Relaxed structures: Fddd RuAl2(101) on Pnma Ca2Ge(001)

1 cell of RuAl2(101) on 1 of Ca2Ge(001), with [10-1] along [010]; the film is strained by −3.1% and −4.4% in the plane and +1.6% along its normal. The learned potential PET-MAD placed the film on the substrate, for up to three pairs of terminations. DFT then relaxed up to 6 Å on each side of the interface, with the rest of the substrate held and the rest of the film rigid, and the same atoms of each slab alone.

The interface (44 Al, 20 Ca, 10 Ge and 22 Ru atoms), relaxed in r2SCAN+rVV10:
96
Lattice="4.8228 0 0 0 7.6155 0 0 0 57.6" pbc="T T F"
Ca 3.617 3.532 6.681
Ge 1.203 1.95 7.34
Ca 1.197 6.615 7.34
Ca 3.615 1.082 8.842
Ge 3.609 5.694 8.965
Ca 1.204 3.701 9.731
Ca 1.208 7.516 11.011
Ge 3.617 1.931 11.69
Ca 3.617 4.983 11.931
Ca 1.206 2.633 13.304
Ge 1.206 5.685 13.545
Ca 3.617 0.141 14.222
Ca 3.617 3.948 15.512
Ge 1.206 1.877 16.189
Ca 1.206 6.441 16.43
Ca 3.617 1.175 17.803
Ge 3.617 5.738 18.044
Ca 1.206 3.667 18.721
Ca 1.206 7.475 20.011
Ge 3.617 1.931 20.689
Ca 3.617 4.983 20.93
Ca 1.206 2.633 22.303
Ge 1.206 5.685 22.544
Ca 3.615 0.163 23.209
Ca 3.598 3.882 24.46
Ge 1.192 1.763 25.074
Ca 1.199 6.482 25.47
Ca 3.626 1.073 26.976
Ge 3.587 5.526 27.077
Ca 1.209 3.639 27.333
Al 1.248 0.809 29.47
Al 3.649 4.015 29.459
Al 3.611 6.767 29.503
Ru 3.64 1.54 29.821
Al 1.197 5.705 29.764
Ru 1.22 3.265 29.944
Al 4.72 0.189 31.712
Al 2.181 1.931 31.839
Al 2.32 4.557 31.776
Ru 4.686 5.273 31.814
Ru 2.292 7.104 31.781
Al 4.578 2.81 31.855
Al 3.338 0.776 33.891
Ru 0.91 1.444 33.931
Ru 3.313 3.325 33.933
Al 0.912 3.996 33.906
Al 3.304 5.799 33.905
Al 0.887 6.596 33.879
Al 1.968 0.161 36.018
Al 4.379 2.003 36.018
Al 1.968 2.769 36.019
Al 4.381 4.612 36.019
Ru 1.968 5.251 36.021
Ru 4.379 7.137 36.017
Al 0.633 0.804 38.124
Ru 3.044 1.444 38.126
Ru 0.632 3.329 38.122
Al 3.043 3.969 38.123
Al 0.632 5.811 38.123
Al 3.044 6.577 38.124
Al 4.118 0.161 40.228
Al 1.707 2.003 40.228
Al 4.119 2.769 40.229
Al 1.709 4.612 40.229
Ru 4.119 5.251 40.231
Ru 1.707 7.137 40.227
Al 2.784 0.804 42.334
Ru 0.372 1.444 42.336
Ru 2.782 3.329 42.332
Al 0.371 3.969 42.333
Al 2.783 5.811 42.333
Al 0.372 6.577 42.334
Al 1.446 0.161 44.438
Al 3.858 2.003 44.438
Al 1.447 2.769 44.439
Al 3.86 4.612 44.439
Ru 1.447 5.251 44.441
Ru 3.858 7.137 44.437
Ru 2.511 1.449 46.5
Ru 0.099 3.32 46.499
Al 2.551 6.583 46.55
Al 0.09 0.784 46.559
Al 2.501 3.987 46.561
Al 0.139 5.805 46.552
Al 1.24 1.959 48.623
Al 3.651 2.806 48.624
Ru 3.559 5.271 48.584
Ru 1.146 7.108 48.577
Al 3.531 0.196 48.706
Al 1.12 4.571 48.709
Ru 4.628 1.509 50.566
Ru 2.213 3.253 50.563
Al 2.265 5.651 50.831
Al 4.677 6.727 50.823
Al 2.198 0.762 50.978
Al 4.606 4.006 50.977

The strained slab of Fddd RuAl2(101) alone (44 Al and 22 Ru atoms), relaxed in r2SCAN+rVV10:
66
Lattice="4.8228 0 0 0 7.6155 0 0 0 34.56" pbc="T T F"
Al 1.289 0.772 6.516
Al 3.7 4.031 6.516
Al 1.188 5.667 6.707
Al 3.599 6.752 6.707
Ru 3.683 1.555 6.904
Ru 1.272 3.248 6.904
Al 4.732 0.227 8.798
Al 2.32 4.577 8.798
Al 2.22 1.969 8.879
Al 4.631 2.833 8.879
Ru 4.702 5.295 8.875
Ru 2.291 7.123 8.875
Al 3.338 0.793 10.953
Ru 0.915 1.462 10.973
Ru 3.326 3.341 10.973
Al 0.927 4.01 10.954
Al 3.3 5.805 10.956
Al 0.888 6.613 10.955
Al 1.975 0.176 13.07
Al 4.386 2.018 13.07
Al 1.976 2.784 13.071
Al 4.388 4.627 13.071
Ru 1.975 5.266 13.073
Ru 4.386 7.152 13.069
Al 0.64 0.819 15.176
Ru 3.051 1.459 15.178
Ru 0.639 3.344 15.174
Al 3.05 3.984 15.175
Al 0.639 5.826 15.175
Al 3.051 6.592 15.176
Al 4.126 0.176 17.28
Al 1.714 2.018 17.28
Al 4.127 2.784 17.281
Al 1.716 4.627 17.281
Ru 4.126 5.266 17.283
Ru 1.714 7.152 17.279
Al 2.791 0.819 19.386
Ru 0.379 1.459 19.388
Ru 2.79 3.344 19.384
Al 0.378 3.984 19.385
Al 2.79 5.826 19.385
Al 0.379 6.592 19.386
Al 1.454 0.176 21.49
Al 3.865 2.018 21.49
Al 1.455 2.784 21.491
Al 3.867 4.627 21.491
Ru 1.454 5.266 21.493
Ru 3.865 7.152 21.489
Al 0.097 0.799 23.612
Ru 2.518 1.464 23.552
Ru 0.106 3.335 23.551
Al 2.508 4.002 23.613
Al 0.146 5.82 23.604
Al 2.558 6.598 23.602
Ru 3.566 5.287 25.636
Ru 1.153 7.123 25.629
Al 1.247 1.974 25.675
Al 3.659 2.821 25.677
Al 3.538 0.211 25.758
Al 1.127 4.586 25.761
Ru 4.635 1.524 27.618
Ru 2.22 3.268 27.615
Al 2.272 5.666 27.883
Al 4.684 6.742 27.876
Al 2.206 0.777 28.03
Al 4.613 4.021 28.029
